Relaxed surfaces of Sn2InTe2Se (Imm2)

Miller indices refer to the conventional cell with roughly a = 4.4 Å, b = 18.3 Å, c = 4.5 Å. A slab's termination, or an adsorbate's site, needn't be the most stable one. Unless it was free, the lattice is the bulk crystal's, which may come from another functional.

A (010) slab (2 In, 2 Se, 4 Sn and 4 Te atoms), relaxed in r2SCAN:
12
Lattice="4.4267 0 0 0 4.5057 0 0 0 29.5357" pbc="T T F"
Te 0 0.152 7.171
Sn 2.213 2.222 7.399
In 0 4.277 10.125
Se 2.213 2.333 10.155
Te 0 0.114 13.215
Sn 2.213 2.24 13.179
Te 2.213 2.367 16.321
Sn 0 4.493 16.357
Se 0 0.08 19.381
In 2.213 2.024 19.41
Sn 0 4.475 22.137
Te 2.213 2.405 22.365

A (101) slab (5 In, 5 Se, 10 Sn and 10 Te atoms), relaxed in r2SCAN with the first 6 atoms held:
30
Lattice="6.3164 0 0 -3.1582 9.1605 0 0 0 27.248" pbc="T T F"
In 3.135 0 13.485
Se 0.229 0 13.734
Sn 0.168 2.908 13.673
Sn 3.326 6.252 13.673
Te 3.417 3.018 13.763
Te 0.259 6.143 13.763
Te 3.466 2.815 7.362
Te 0.308 6.345 7.362
Sn 0.123 2.826 7.537
Sn 3.281 6.334 7.537
Se 0.272 0 7.563
In 2.958 0 7.886
Sn 3.377 2.939 10.468
Te 0.256 3.098 10.498
Te 3.415 6.062 10.498
Sn 0.219 6.222 10.468
Se 3.365 0 10.592
In 0.122 0 10.67
In 0.134 0 16.68
Se 3.389 0 16.761
Te 0.286 3.089 16.941
Te 3.444 6.071 16.941
Sn 3.401 2.933 16.954
Sn 0.243 6.228 16.954
In 2.984 0 19.401
Se 0.361 0 19.842
Sn 0.158 2.785 19.891
Sn 3.316 6.376 19.891
Te 3.529 2.698 20.108
Te 0.371 6.463 20.108

A (121) slab (5 In, 5 Se, 10 Sn and 10 Te atoms), relaxed in r2SCAN with the first 10 atoms held:
30
Lattice="6.3164 0 0 -0.0559 9.6895 0 0 0 28.297" pbc="T T F"
Sn 0.056 1.721 12.051
Te 3.305 1.795 12.171
Sn 3.214 4.882 13.141
Te 0.147 4.749 13.19
In 6.181 7.693 13.911
Se 3.276 7.612 14.146
Sn 3.27 0.692 15.036
Te 0.203 0.766 15.156
Sn 0.112 3.853 16.126
Te 3.361 3.72 16.175
Te 0.235 7.102 7.18
Sn 3.193 6.881 7.294
Se 3.316 9.4 8.201
In 5.921 9.44 8.604
Te 0.211 2.512 8.959
Sn 3.204 2.521 9.256
Te 3.293 5.519 9.986
Sn 0.068 5.853 10.022
Se 0.055 8.485 11.076
In 3.131 8.465 11.251
In 3.182 6.742 16.991
Se 0.12 6.747 17.073
Sn 0.121 9.343 18.209
Te 3.339 9.657 18.227
Sn 3.243 2.966 19.05
Te 0.261 3.02 19.283
In 6.038 5.776 19.536
Se 3.427 5.803 19.967
Sn 3.27 8.311 20.916
Te 0.323 8.045 21.056

A (141) slab (5 In, 5 Se, 10 Sn and 10 Te atoms), relaxed in r2SCAN with the first 13 atoms held:
30
Lattice="6.3164 0 0 3.0465 11.1265 0 0 0 28.1762" pbc="T T F"
Se 3.164 9.3 11.47
Te 3.249 5.007 12.381
Sn 6.316 5.147 12.37
Sn 6.372 0.602 13.071
Te 3.305 0.641 13.207
In 2.967 7.649 13.866
Se 6.378 7.508 14.07
Te 6.463 3.215 14.981
Sn 3.214 3.355 14.969
Sn 6.316 9.936 15.671
Te 3.249 9.976 15.807
In 6.181 5.856 16.465
Se 3.276 5.715 16.67
Te 3.358 9.061 7.329
Sn 6.337 8.767 7.445
Se 6.419 10.988 8.981
In 9.025 10.912 9.337
Te 6.479 6.62 9.497
Sn 3.139 7.09 9.663
Te 6.53 2.354 10.435
Sn 3.205 2.333 10.739
In 6.238 9.132 11.46
Sn 6.362 1.533 17.435
Te 3.379 1.512 17.71
Sn 3.198 7.894 18.449
Te 6.501 8.22 18.477
In 2.802 4.082 18.746
Se 6.511 4.009 19.06
Sn 6.397 6.197 20.632
Te 3.43 5.871 20.795
